Relaxed structures from a DFT study of an O vacancy near the interface of Si4O5N2 on Si(001)

They can include metastable forms and reference structures, such as a clean host or a free molecule. Learned potentials proposed many of the starting structures, and made any amorphous part.

A reaction's end (H7N22O53Si154, charge +1), relaxed in r2SCAN:
236
Lattice="11.5491 0 0 0 11.5491 0 -0.5436 -0.5228 28.8671" pbc="T T T"
O 10.906 7.309 0.164
O 0.392 11.346 0.291
O 3.298 11.317 0.318
Si 10.298 11.422 0.489
Si 2.183 3.551 0.639
Si 9.292 3.845 0.574
O 5.141 6.023 0.584
Si 4.562 7.534 0.646
Si 4.94 11.252 0.627
Si 5.189 3.283 0.825
Si 9.463 7.451 1.011
Si 2.264 7.584 1.014
Si 1.84 11.346 1.116
Si 9.555 1.788 1.809
O 5.557 8.073 1.82
Si 5.463 5.238 2.032
Si 1.782 5.518 2.014
Si 9.544 9.585 1.958
Si 5.479 1.457 2.134
Si 1.829 1.823 2.224
Si 9.37 5.517 2.232
Si 5.53 9.66 2.283
Si 1.81 9.419 2.377
Si 7.577 1.718 3.263
Si 11.347 1.855 3.409
Si 7.38 5.604 3.417
Si 11.397 5.554 3.427
Si 7.609 9.651 3.39
Si 3.639 5.555 3.5
Si 11.331 9.453 3.512
Si 3.688 1.722 3.626
Si 3.683 9.559 3.735
Si 7.49 3.647 4.735
Si 7.491 7.607 4.706
Si 7.577 -0.069 4.82
Si 11.349 7.495 4.811
Si 11.358 11.444 4.783
Si 3.693 3.683 4.913
Si 11.373 3.698 4.859
Si 3.691 7.507 4.871
Si 3.636 11.443 5.047
Si 9.402 7.527 6.136
Si 9.473 -0.111 6.193
Si 1.741 3.679 6.237
Si 5.637 3.669 6.218
Si 9.409 3.696 6.163
Si 1.73 7.529 6.187
Si 5.632 7.551 6.185
Si 5.651 11.423 6.221
Si 1.664 11.43 6.253
Si 9.415 5.625 7.541
Si 1.706 9.47 7.537
Si 9.441 9.473 7.51
Si 1.721 1.776 7.613
Si 5.621 1.762 7.595
Si 9.451 1.788 7.571
Si 1.741 5.624 7.581
Si 5.642 5.624 7.557
Si 5.612 9.477 7.553
Si 3.676 1.749 8.925
Si 7.534 1.754 8.944
Si 3.692 5.631 8.925
Si 11.35 5.627 8.928
Si 3.645 9.491 8.876
Si 7.534 9.484 8.91
Si 11.354 9.48 8.905
Si 11.361 1.774 8.959
Si 7.531 5.625 8.951
Si -0.176 -0.166 10.313
Si 3.657 -0.173 10.289
Si 7.523 -0.165 10.321
Si -0.177 3.69 10.296
Si 3.684 3.671 10.267
Si 7.521 3.676 10.277
Si -0.176 7.582 10.276
Si 3.655 7.597 10.268
Si 7.532 7.579 10.283
Si 9.435 3.639 11.62
Si 1.768 3.654 11.638
Si 5.601 3.676 11.635
Si 5.587 7.65 11.617
Si 9.463 7.605 11.634
Si 1.76 -0.175 11.692
Si 5.566 -0.168 11.666
Si 9.456 -0.16 11.685
Si 1.738 7.562 11.67
Si 9.479 5.61 12.844
Si 5.541 5.684 12.857
Si 5.566 1.748 13.024
Si 1.757 5.581 12.966
Si 1.747 1.75 13.063
Si 9.442 1.754 13.059
Si 1.788 9.47 13.101
Si 5.618 9.517 13.115
Si 9.451 9.494 13.085
Si 7.521 5.762 14.053
Si -0.214 5.445 14.248
Si 3.695 5.655 14.316
Si -0.186 1.717 14.443
Si 7.487 1.708 14.396
Si 3.675 1.804 14.44
Si -0.17 9.44 14.44
Si 3.714 9.44 14.523
Si 7.563 9.613 14.525
Si 7.335 3.841 15.297
Si -0.117 7.364 15.536
Si 7.531 7.539 15.6
Si 3.752 -0.122 15.801
Si -0.259 3.618 15.832
Si 3.616 3.79 15.762
Si -0.206 -0.19 15.861
Si 3.738 7.458 15.874
Si 7.634 -0.028 16.084
Si 9.076 3.851 16.756
Si 5.632 4.429 16.806
Si 9.495 7.075 16.769
Si 1.694 6.859 16.929
Si 1.769 0.148 17.009
Si 5.779 6.784 16.95
H 1.782 1.645 17.096
Si 1.701 4.352 17.071
Si 5.581 -0.066 17.309
N 9.283 5.424 17.419
Si 9.69 0.051 17.611
O 8.364 2.729 17.826
O 1.389 7.824 18.24
O 5.348 10.088 18.216
N 5.648 1.32 18.434
O 6.073 3.93 18.352
N 9.792 7.631 18.419
O 6.266 6.964 18.518
Si 6.916 2.569 18.603
O 1.933 3.662 18.561
O 9.542 10.275 18.576
Si 9.697 5.998 18.95
Si 1.824 -0.097 19.329
Si 9.384 8.906 19.429
O 11.121 5.42 19.467
N 3.535 -0.129 19.617
O 3.411 8.653 19.626
Si 4.422 9.927 19.561
Si 1.808 8.33 19.701
Si 4.519 1.296 19.782
Si 10.763 1.341 19.814
N 0.958 1.42 19.927
Si 7.123 7.048 19.889
Si 1.875 2.996 20.037
N 7.791 8.661 20.004
O 7.408 2.277 20.11
N 8.479 5.926 20.126
N 1.15 9.959 20.057
N 3.43 2.462 20.576
O 1.343 7.072 20.695
O 10.086 2.439 20.823
Si 0.426 5.67 20.832
O 10.328 9.012 20.826
O 5.43 9.75 20.818
O 7.656 -0.317 20.87
H 9.485 -0.242 20.938
O 10.46 -0.047 20.881
H 6.135 6.842 20.948
O 1.286 4.247 20.986
Si 7.025 9.722 21.084
Si -0.088 10.117 21.211
N 5.359 1.129 21.331
Si 7.033 1.178 21.254
Si 9.006 5.646 21.735
N 10.736 5.861 22.036
H 2.912 0.446 22.096
Si 3.861 1.561 22.078
Si 9.252 2.665 22.24
O 8.626 4.142 22.198
O 7.995 1.646 22.464
O 8.083 6.685 22.559
O 7.332 9.257 22.609
O 0.489 10.467 22.668
Si 7.223 7.803 23.338
O 5.633 7.436 23.366
O 10.208 2.418 23.507
O 3.941 2.029 23.632
Si 10.949 6.159 23.729
H 1.219 4.699 23.76
O 10.788 7.75 24.056
Si 1 10.919 24.198
H 7.065 4.374 24.346
N 0.852 5.464 24.311
O 3.221 8.095 24.324
O 2.512 -0.063 24.373
O 9.63 5.533 24.456
O 0.062 0.584 24.671
Si 4.699 7.515 24.69
Si 3.582 1.044 24.925
Si 10.471 1.692 24.936
N 7.83 7.747 24.932
N 0.867 9.484 25.098
N 7.099 4.953 25.172
Si 8.375 6.081 25.333
Si 10.889 8.76 25.333
O 4.915 0.276 25.42
O 4.593 6.029 25.368
O 9.785 9.934 25.404
Si 2.192 8.51 25.531
O 9.185 0.933 25.56
N 5.368 8.623 25.822
O 10.946 2.832 25.959
Si 1.343 5.558 25.97
Si 7.049 8.834 26.046
N 7.266 10.555 26.021
O 3.021 1.965 26.124
Si 5.722 5.148 26.172
O 1.797 7.09 26.204
Si 8.892 11.029 26.228
O 2.473 4.481 26.393
O 2.948 9.399 26.634
Si 5.928 -0.078 26.66
O 10.864 7.925 26.709
N 5.09 3.675 26.793
Si 3.396 3.296 27.017
N -0.001 5.27 27.011
N 8.863 6.156 26.953
Si 4.437 9.109 27.171
O 6.487 1.303 27.3
Si -0.408 3.632 27.35
O 6.284 6.044 27.415
Si 10.451 6.523 27.431
O 7.448 8.385 27.56
O 9.237 11.033 27.814
Si 6.076 2.757 27.931
N 5.09 10.542 27.88
Si 7.617 6.797 27.959
O 0.725 2.83 28.166
O 4.343 7.889 28.207
O 9.896 3.611 28.343
O 7.434 3.451 28.467
H 1.205 7.309 28.524
N 3.184 2.985 28.726

A reaction's end (H7N22O53Si154, charge +1), relaxed in r2SCAN:
236
Lattice="11.5491 0 0 0 11.5491 0 -0.5436 -0.5228 28.8671" pbc="T T T"
O 10.91 7.29 0.164
O 0.394 11.346 0.288
O 3.3 11.318 0.316
Si 10.3 11.421 0.49
Si 2.178 3.545 0.636
Si 9.294 3.837 0.565
O 5.14 6.019 0.584
Si 4.565 7.531 0.648
Si 4.942 11.249 0.623
Si 5.184 3.275 0.825
Si 9.467 7.445 1.01
Si 2.266 7.582 1.011
Si 1.842 11.344 1.114
Si 9.556 1.785 1.809
O 5.553 8.068 1.828
Si 5.463 5.231 2.03
Si 1.783 5.516 2.01
Si 9.548 9.581 1.955
Si 5.479 1.452 2.135
Si 1.828 1.821 2.224
Si 9.376 5.509 2.226
Si 5.531 9.658 2.281
Si 1.812 9.418 2.374
Si 7.578 1.716 3.262
Si 11.348 1.854 3.41
Si 7.383 5.598 3.411
Si 11.4 5.554 3.425
Si 7.612 9.649 3.386
Si 3.639 5.553 3.497
Si 11.334 9.453 3.51
Si 3.687 1.721 3.626
Si 3.684 9.561 3.734
Si 7.49 3.646 4.733
Si 7.493 7.604 4.7
Si 7.577 -0.071 4.817
Si 11.35 7.495 4.809
Si 11.359 11.444 4.783
Si 3.692 3.683 4.912
Si 11.374 3.699 4.858
Si 3.691 7.507 4.868
Si 3.634 11.443 5.047
Si 9.402 7.528 6.133
Si 9.473 -0.11 6.191
Si 1.741 3.68 6.237
Si 5.637 3.671 6.215
Si 9.41 3.698 6.161
Si 1.73 7.531 6.185
Si 5.634 7.552 6.18
Si 5.651 11.424 6.219
Si 1.663 11.431 6.255
Si 9.416 5.627 7.539
Si 1.705 9.471 7.538
Si 5.612 9.479 7.549
Si 9.441 9.475 7.508
Si 1.721 1.778 7.613
Si 5.62 1.765 7.593
Si 9.451 1.791 7.569
Si 1.741 5.627 7.58
Si 5.643 5.626 7.554
Si 3.676 1.754 8.924
Si 7.533 1.759 8.941
Si 3.693 5.635 8.923
Si 7.531 5.63 8.948
Si 11.35 5.631 8.928
Si 3.646 9.494 8.875
Si 7.534 9.489 8.906
Si 11.353 9.483 8.905
Si 11.361 1.779 8.959
Si -0.177 -0.161 10.312
Si 3.657 -0.168 10.286
Si 7.522 -0.16 10.317
Si -0.177 3.695 10.296
Si 3.683 3.677 10.266
Si 7.52 3.681 10.275
Si -0.177 7.586 10.277
Si 3.658 7.599 10.267
Si 7.532 7.583 10.279
Si 9.434 3.646 11.619
Si 1.767 3.662 11.64
Si 5.601 3.685 11.633
Si 9.46 7.61 11.634
Si 5.59 7.655 11.616
Si 1.76 -0.168 11.689
Si 5.566 -0.16 11.662
Si 9.453 -0.153 11.683
Si 1.739 7.568 11.668
Si 9.474 5.616 12.844
Si 5.545 5.691 12.859
Si 5.566 1.756 13.02
Si 1.754 5.591 12.968
Si 1.746 1.757 13.063
Si 9.44 1.762 13.058
Si 1.792 9.476 13.097
Si 5.62 9.525 13.111
Si 9.449 9.502 13.081
Si 7.521 5.765 14.065
Si -0.221 5.459 14.248
Si 3.696 5.671 14.313
Si -0.188 1.725 14.443
Si 7.484 1.716 14.395
Si 3.677 1.811 14.437
Si -0.168 9.449 14.429
Si 3.718 9.451 14.521
Si 7.562 9.623 14.523
Si 7.33 3.842 15.312
Si -0.13 7.381 15.533
Si 7.527 7.551 15.602
Si 3.761 -0.112 15.803
Si -0.262 3.629 15.829
Si 3.612 3.803 15.751
Si -0.197 -0.189 15.852
Si 3.734 7.473 15.875
Si 7.636 -0.016 16.082
Si 9.077 3.871 16.765
Si 5.618 4.445 16.807
Si 9.487 7.102 16.782
Si 1.683 6.884 16.921
Si 1.776 0.158 17.004
Si 1.698 4.385 17.049
Si 5.775 6.798 16.954
H 1.79 1.656 17.081
Si 5.589 -0.06 17.317
N 9.278 5.444 17.418
Si 9.695 0.028 17.595
O 8.38 2.779 17.897
O 1.362 7.829 18.238
O 5.363 10.101 18.23
N 5.649 1.334 18.444
O 6.053 3.947 18.361
N 9.77 7.645 18.434
O 1.948 3.728 18.545
O 6.27 6.969 18.519
O 9.505 10.256 18.537
Si 6.893 2.587 18.603
Si 9.688 6.017 18.951
Si 1.833 -0.1 19.325
O 11.105 5.42 19.467
Si 9.383 8.93 19.458
N 3.542 -0.122 19.615
O 3.403 8.653 19.581
Si 4.418 9.922 19.563
Si 1.795 8.35 19.695
Si 10.803 1.156 19.78
Si 4.498 1.315 19.78
N 0.968 1.467 19.863
Si 7.119 7.054 19.896
Si 1.864 3.023 19.998
N 7.788 8.658 20.03
O 7.413 2.295 20.127
N 8.472 5.91 20.132
N 1.163 9.97 20.056
H 9.086 2.636 20.154
N 3.412 2.493 20.554
O 9.895 2.425 20.706
O 1.344 7.074 20.684
O 7.535 -0.309 20.846
Si 0.423 5.685 20.821
O 10.356 9.016 20.809
O 5.396 9.701 20.833
O 10.582 -0.005 20.884
H 6.129 6.826 20.948
O 1.262 4.249 20.975
Si 6.999 9.723 21.093
Si -0.114 10.189 21.195
N 5.319 1.176 21.336
Si 6.984 1.157 21.262
Si 9.011 5.657 21.739
N 10.735 5.86 22.037
H 2.851 0.502 22.08
Si 3.817 1.602 22.07
O 8.636 4.131 22.201
Si 9.173 2.64 22.345
O 7.915 1.649 22.502
O 8.073 6.672 22.567
O 7.311 9.257 22.621
O 0.518 10.412 22.675
Si 7.216 7.803 23.339
O 5.632 7.415 23.372
O 10.241 2.352 23.475
O 3.914 2.041 23.633
H 1.285 4.76 23.724
Si 10.949 6.155 23.732
O 10.777 7.739 24.068
Si 1.023 10.88 24.177
H 7.024 4.411 24.322
N 0.85 5.457 24.313
O 3.221 8.079 24.334
O 2.535 -0.092 24.364
O 9.627 5.516 24.449
O 0.097 0.555 24.673
Si 4.7 7.504 24.697
Si 3.582 1.033 24.918
Si 10.51 1.649 24.941
N 7.832 7.741 24.93
N 0.876 9.466 25.112
N 7.098 4.945 25.176
Si 8.375 6.075 25.331
Si 10.897 8.75 25.341
O 4.929 0.282 25.408
O 4.592 6.02 25.379
O 9.791 9.921 25.418
O 9.204 0.918 25.549
Si 2.196 8.491 25.545
N 5.373 8.617 25.822
O 10.966 2.82 25.933
Si 1.346 5.544 25.97
Si 7.054 8.829 26.044
N 7.271 10.551 26.019
O 3.022 1.943 26.129
Si 5.721 5.14 26.18
O 1.81 7.07 26.222
Si 8.897 11.019 26.23
O 2.471 4.459 26.385
O 2.954 9.384 26.645
Si 5.932 -0.079 26.655
O 10.873 7.913 26.716
N 5.089 3.665 26.794
N 8.865 6.148 26.949
Si 3.395 3.279 27.015
N -0.005 5.255 27.002
Si 4.446 9.104 27.173
O 6.496 1.299 27.298
Si -0.408 3.616 27.335
O 6.289 6.033 27.422
Si 10.454 6.511 27.43
O 7.452 8.379 27.558
O 9.236 11.041 27.816
Si 6.073 2.748 27.934
N 5.094 10.542 27.875
Si 7.621 6.792 27.959
O 0.718 2.819 28.163
O 4.363 7.886 28.213
O 9.879 3.577 28.306
O 7.423 3.451 28.48
H 1.203 7.307 28.524
N 3.179 2.976 28.724

A reaction's end (H7N22O53Si154, charge +1), relaxed in HSE06:
236
Lattice="11.5491 0 0 0 11.5491 0 -0.5436 -0.5228 28.8671" pbc="T T T"
O 10.911 7.315 0.168
O 3.296 11.315 0.346
O 0.386 11.353 0.338
Si 10.295 11.401 0.547
Si 9.294 3.84 0.585
O 5.148 6.032 0.61
Si 4.937 11.251 0.632
Si 2.227 3.577 0.706
Si 4.57 7.541 0.671
Si 5.197 3.295 0.833
Si 9.469 7.45 1.007
Si 2.274 7.582 1.046
Si 1.842 11.351 1.141
Si 9.566 1.786 1.828
O 5.566 8.079 1.841
Si 5.471 5.243 2.049
Si 9.552 9.569 1.992
Si 5.485 1.46 2.134
Si 1.809 5.529 2.066
Si 9.375 5.518 2.236
Si 1.852 1.825 2.254
Si 5.534 9.665 2.293
Si 1.814 9.421 2.396
Si 7.584 1.714 3.265
Si 11.358 1.853 3.419
Si 11.4 5.55 3.437
Si 7.389 5.603 3.428
Si 7.613 9.647 3.403
Si 3.661 5.562 3.53
Si 11.338 9.442 3.533
Si 3.71 1.714 3.643
Si 3.691 9.559 3.745
Si 7.495 3.64 4.733
Si 7.496 7.605 4.711
Si 7.583 -0.07 4.823
Si 11.353 7.484 4.82
Si 11.363 11.44 4.785
Si 3.705 3.677 4.919
Si 11.374 3.693 4.862
Si 3.703 7.511 4.884
Si 3.648 11.437 5.058
Si 9.404 7.52 6.137
Si 1.745 3.668 6.226
Si 5.647 3.659 6.216
Si 9.41 3.687 6.16
Si 1.735 7.52 6.182
Si 5.643 7.548 6.189
Si 1.667 11.422 6.247
Si 5.662 11.414 6.223
Si 9.478 11.432 6.192
Si 5.646 5.613 7.544
Si 9.413 5.615 7.534
Si 1.708 9.46 7.523
Si 9.444 9.466 7.504
Si 1.721 1.767 7.599
Si 5.626 1.754 7.59
Si 9.452 1.781 7.566
Si 1.74 5.61 7.56
Si 5.619 9.471 7.55
Si 3.674 1.737 8.904
Si 7.535 1.746 8.936
Si 11.366 1.765 8.946
Si 3.688 5.611 8.891
Si 7.528 5.614 8.939
Si 11.354 5.613 8.907
Si 3.645 9.479 8.856
Si 7.539 9.474 8.902
Si 11.36 9.467 8.89
Si 3.675 3.662 10.235
Si 3.645 7.569 10.222
Si -0.169 -0.179 10.291
Si 3.65 -0.184 10.261
Si 7.519 -0.176 10.305
Si -0.172 3.682 10.275
Si 7.516 3.668 10.264
Si -0.169 7.565 10.251
Si 7.525 7.564 10.265
Si 5.552 -0.178 11.634
Si 9.459 -0.176 11.649
Si 1.771 3.649 11.616
Si 9.44 3.636 11.591
Si 5.583 3.669 11.6
Si 1.746 7.534 11.638
Si 5.56 7.616 11.57
Si 9.466 7.573 11.597
Si 1.763 -0.187 11.672
Si 9.499 5.594 12.828
Si 5.535 5.665 12.83
Si 1.75 1.745 13.035
Si 5.53 1.745 12.98
Si 9.447 1.742 13.009
Si 1.773 5.568 12.953
Si 5.543 9.48 13.044
Si 9.444 9.466 13.024
Si 1.807 9.441 13.059
Si 7.523 5.722 14.007
Si -0.192 5.426 14.236
Si 7.47 1.724 14.295
Si 3.709 5.654 14.306
Si -0.19 1.733 14.399
Si 3.661 1.809 14.432
Si -0.164 9.366 14.356
Si 7.498 9.496 14.38
Si 3.693 9.44 14.536
Si 7.376 3.825 15.282
Si -0.109 7.338 15.534
Si 7.521 7.48 15.557
Si -0.154 -0.239 15.73
Si 3.658 -0.099 15.819
Si 7.385 -0.125 15.826
Si -0.216 3.616 15.829
Si 3.646 3.797 15.751
Si 3.747 7.447 15.871
Si 9.127 3.833 16.742
Si 9.484 7.045 16.745
Si 5.679 4.405 16.793
Si 5.792 6.761 16.949
Si 1.705 6.887 16.948
Si 9.411 11.079 16.948
H 1.626 1.704 16.986
Si 1.69 0.209 17.079
Si 1.749 4.379 17.073
Si 5.503 -0.057 17.31
N 9.312 5.407 17.428
O 8.417 2.634 17.723
O 1.41 7.868 18.24
O 5.35 10.095 18.194
O 6.17 3.897 18.312
O 9.434 10.299 18.346
N 5.714 1.316 18.411
N 9.745 7.664 18.365
O 6.317 6.965 18.492
Si 7.007 2.531 18.57
O 2.035 3.709 18.55
H 10.366 1.66 18.862
Si 9.717 6.04 18.951
Si 1.882 0.002 19.423
Si 9.365 8.976 19.365
O 11.156 5.507 19.468
N 3.604 -0.061 19.594
O 3.436 8.695 19.592
Si 4.445 9.963 19.563
Si 1.83 8.408 19.704
Si 4.611 1.349 19.793
Si 7.156 7.085 19.879
N 7.798 8.704 19.981
N 1.156 1.543 20.055
O 7.536 2.262 20.063
Si 2.023 3.1 20.057
N 8.511 5.967 20.131
N 1.228 10.033 20.071
Si 10.982 1.507 20.194
N 3.586 2.576 20.573
O 1.361 7.154 20.697
O 10.371 9.116 20.664
O 7.627 -0.304 20.843
O 10.63 0.055 20.785
Si 0.465 5.746 20.834
O 5.438 9.757 20.811
H 6.153 6.877 20.924
O 1.389 4.363 20.959
Si 7.038 9.762 21.082
Si -0.1 10.261 21.142
Si 7.132 1.192 21.234
O 10.327 2.595 21.191
N 5.451 1.194 21.324
Si 9.021 5.686 21.748
N 10.76 5.896 22.04
H 3.01 0.537 22.064
Si 3.97 1.643 22.077
O 8.591 4.208 22.242
Si 9.256 2.753 22.411
O 8.031 1.687 22.473
O 8.098 6.743 22.546
O 7.32 9.279 22.605
O 0.485 10.443 22.648
Si 7.218 7.834 23.333
O 5.633 7.451 23.37
O 4.008 2.063 23.646
Si 10.959 6.189 23.737
O 10.048 2.572 23.782
H 1.194 4.694 23.779
O 10.804 7.771 24.085
Si 0.973 10.941 24.15
O 2.47 0.016 24.333
H 7.073 4.403 24.347
N 0.848 5.47 24.324
O 3.225 8.106 24.331
O 9.628 5.574 24.446
O -0.008 0.586 24.6
Si 4.7 7.524 24.694
Si 3.578 1.069 24.91
N 7.817 7.768 24.932
Si 10.463 1.69 25.057
N 0.873 9.522 25.099
N 7.11 4.973 25.178
Si 8.377 6.112 25.327
O 4.878 0.256 25.428
O 4.607 6.039 25.373
Si 10.906 8.782 25.356
Si 2.188 8.528 25.526
O 9.778 9.928 25.468
O 9.211 0.928 25.733
N 5.36 8.626 25.836
Si 1.343 5.569 25.978
N 7.254 10.561 26.043
O 3.038 1.994 26.119
O -0.487 2.756 26.087
Si 7.037 8.841 26.053
Si 5.735 5.162 26.176
O 1.793 7.104 26.196
Si 8.883 11.003 26.305
O 2.474 4.498 26.417
O 2.944 9.397 26.645
Si 5.902 -0.08 26.66
O 10.898 7.936 26.727
N 5.098 3.694 26.807
N 8.875 6.189 26.944
Si 3.404 3.314 27.025
N 0.005 5.279 27.028
Si 4.428 9.107 27.183
O 6.447 1.304 27.298
Si -0.383 3.648 27.415
O 6.3 6.043 27.428
Si 10.462 6.539 27.434
O 7.437 8.391 27.565
Si 6.072 2.76 27.932
N 5.079 10.54 27.891
O 9.191 10.95 27.895
Si 7.629 6.81 27.953
O 4.335 7.901 28.235
O 0.711 2.876 28.294
O 9.882 3.646 28.356
O 7.436 3.418 28.488
H 1.216 7.278 28.552
N 3.196 3 28.738

A reaction's end (H7N22O53Si154, charge +1), relaxed in HSE06:
236
Lattice="11.5491 0 0 0 11.5491 0 -0.5436 -0.5228 28.8671" pbc="T T T"
O 10.911 7.273 0.164
O 3.297 11.319 0.339
O 0.389 11.352 0.319
Si 10.298 11.421 0.516
Si 9.297 3.826 0.562
O 5.146 6.031 0.608
Si 4.936 11.251 0.634
Si 2.18 3.559 0.652
Si 4.568 7.539 0.676
Si 5.169 3.289 0.831
Si 9.472 7.443 1.005
Si 2.269 7.583 1.038
Si 1.84 11.35 1.133
Si 9.562 1.788 1.828
O 5.55 8.075 1.858
Si 5.462 5.238 2.046
Si 1.792 5.519 2.037
Si 9.556 9.576 1.967
Si 5.476 1.461 2.138
Si 1.837 1.829 2.236
Si 9.383 5.507 2.222
Si 5.531 9.665 2.297
Si 1.815 9.423 2.391
Si 7.579 1.72 3.266
Si 11.356 1.861 3.42
Si 7.393 5.597 3.416
Si 11.402 5.556 3.433
Si 7.618 9.65 3.393
Si 3.646 5.561 3.516
Si 11.337 9.455 3.524
Si 3.695 1.727 3.637
Si 3.687 9.569 3.748
Si 7.496 3.647 4.738
Si 7.501 7.606 4.702
Si 7.583 -0.066 4.82
Si 11.356 7.496 4.817
Si 11.365 11.45 4.787
Si 3.701 3.688 4.922
Si 11.381 3.704 4.867
Si 3.698 7.515 4.88
Si 3.641 11.451 5.058
Si 9.408 7.532 6.136
Si 9.479 -0.103 6.192
Si 1.749 3.686 6.242
Si 5.646 3.675 6.222
Si 9.416 3.701 6.163
Si 1.736 7.535 6.191
Si 5.644 7.556 6.184
Si 5.66 11.428 6.223
Si 1.667 -0.112 6.259
Si 9.424 5.63 7.538
Si 1.713 9.477 7.538
Si 9.449 9.48 7.505
Si 1.728 1.784 7.615
Si 5.63 1.769 7.595
Si 9.459 1.795 7.569
Si 1.749 5.632 7.583
Si 5.651 5.632 7.557
Si 5.622 9.483 7.551
Si 3.684 1.758 8.922
Si 7.544 1.763 8.939
Si 3.701 5.642 8.924
Si 7.541 5.635 8.945
Si 11.357 5.637 8.926
Si 3.655 9.5 8.871
Si 7.546 9.495 8.904
Si 11.36 9.49 8.901
Si 11.368 1.784 8.957
Si -0.17 -0.156 10.308
Si 3.667 -0.164 10.284
Si 7.535 -0.155 10.313
Si -0.169 3.701 10.291
Si 3.693 3.682 10.261
Si 7.533 3.686 10.268
Si -0.17 7.594 10.27
Si 3.664 7.608 10.264
Si 7.546 7.588 10.272
Si 1.777 3.669 11.632
Si 5.614 3.688 11.621
Si 9.445 3.653 11.613
Si 9.471 7.619 11.629
Si 5.603 7.663 11.6
Si 1.768 -0.164 11.683
Si 5.58 -0.157 11.654
Si 9.463 -0.146 11.68
Si 1.743 7.577 11.662
Si 9.49 5.624 12.834
Si 5.56 5.697 12.836
Si 5.587 1.762 13.007
Si 1.765 5.598 12.958
Si 1.754 1.763 13.051
Si 9.45 1.771 13.051
Si 1.791 9.484 13.093
Si 5.641 9.526 13.096
Si 9.452 9.509 13.076
Si 7.532 5.779 14.041
Si -0.206 5.469 14.243
Si 3.715 5.676 14.286
Si -0.178 1.741 14.433
Si 7.497 1.727 14.39
Si 3.692 1.819 14.41
Si -0.171 9.461 14.429
Si 3.734 9.442 14.489
Si 7.572 9.633 14.526
Si 7.348 3.862 15.288
Si -0.124 7.39 15.529
Si 7.546 7.55 15.586
Si 3.639 3.81 15.72
Si -0.237 -0.166 15.849
Si 3.802 -0.118 15.753
Si -0.259 3.641 15.825
Si 3.766 7.472 15.847
Si 7.645 0 16.083
Si 9.071 3.872 16.767
Si 5.639 4.454 16.784
Si 9.495 7.091 16.781
Si 1.795 0.117 16.905
Si 5.801 6.803 16.945
Si 1.713 6.886 16.877
H 1.827 1.622 17.044
Si 1.73 4.412 17
Si 5.59 -0.043 17.312
N 9.296 5.439 17.427
Si 9.671 0.074 17.637
O 8.344 2.749 17.826
O 1.422 7.777 18.231
O 5.367 10.114 18.214
O 6.049 3.945 18.328
N 5.62 1.347 18.422
N 9.77 7.651 18.421
O 2.01 3.788 18.525
O 6.293 6.99 18.505
O 9.528 10.267 18.53
H 0.89 1.792 18.562
Si 6.894 2.592 18.602
Si 9.692 6.027 18.96
Si 1.868 -0.214 19.214
Si 9.394 8.941 19.445
O 11.121 5.461 19.48
N 3.539 -0.134 19.591
N 0.899 1.575 19.567
O 3.441 8.642 19.568
Si 4.447 9.918 19.555
Si 1.842 8.317 19.679
Si 4.499 1.307 19.771
Si 10.634 1.246 19.856
Si 7.136 7.079 19.889
Si 1.929 3.157 20
N 7.803 8.684 20.023
N 1.195 9.932 20.007
O 7.354 2.303 20.113
N 8.479 5.945 20.133
N 3.388 2.476 20.561
O 1.365 7.096 20.699
O 7.537 -0.291 20.848
O 10.034 2.411 20.824
Si 0.413 5.734 20.841
O 10.382 9.028 20.783
O 5.413 9.713 20.823
O 10.728 0.002 20.867
H 6.131 6.861 20.931
O 1.306 4.319 20.981
Si 7.016 9.743 21.096
Si 6.989 1.187 21.25
Si -0.06 10.164 21.171
N 5.304 1.16 21.32
Si 8.998 5.655 21.743
N 10.731 5.894 22.043
H 2.836 0.488 22.071
Si 3.819 1.576 22.073
Si 9.209 2.646 22.243
O 8.642 4.147 22.191
O 7.917 1.68 22.472
O 8.061 6.684 22.562
O 7.309 9.26 22.618
O 0.592 10.355 22.643
Si 7.205 7.808 23.337
O 5.618 7.436 23.374
O 10.158 2.398 23.514
O 3.914 2.021 23.628
Si 10.937 6.169 23.741
H 1.187 4.689 23.76
O 10.779 7.747 24.094
Si 1.012 10.874 24.16
N 0.838 5.46 24.31
O 3.218 8.085 24.347
O 2.51 -0.072 24.37
H 7.066 4.361 24.363
O 9.613 5.535 24.445
O 0.041 0.536 24.579
Si 4.697 7.513 24.705
Si 3.574 1.032 24.925
Si 10.479 1.651 24.917
N 7.811 7.746 24.932
N 0.871 9.475 25.121
N 7.096 4.952 25.18
Si 8.365 6.087 25.328
O 4.91 0.269 25.419
O 4.6 6.03 25.384
Si 10.898 8.753 25.369
O 9.78 9.907 25.465
O 9.21 0.908 25.589
Si 2.187 8.489 25.551
N 5.363 8.623 25.836
O 11.006 2.772 25.943
Si 1.332 5.538 25.967
N 7.263 10.555 26.041
O 3.032 1.957 26.128
Si 7.043 8.834 26.052
Si 5.726 5.147 26.183
O 1.793 7.064 26.212
Si 8.892 11.017 26.263
O 2.462 4.461 26.381
Si 5.917 -0.081 26.664
O 10.89 7.905 26.735
O 2.942 9.364 26.664
N 5.086 3.678 26.804
N 8.866 6.163 26.943
Si 3.393 3.292 27.017
N -0.016 5.237 27
Si 4.437 9.101 27.189
O 6.462 1.302 27.306
Si -0.415 3.594 27.33
O 6.295 6.034 27.427
Si 10.455 6.501 27.431
O 7.446 8.38 27.561
Si 6.057 2.752 27.942
N 5.08 10.542 27.887
O 9.22 11.031 27.851
Si 7.626 6.797 27.954
O 0.698 2.833 28.204
O 4.363 7.899 28.246
O 9.851 3.55 28.272
O 7.405 3.43 28.514
H 1.21 7.29 28.546
N 3.171 2.994 28.727
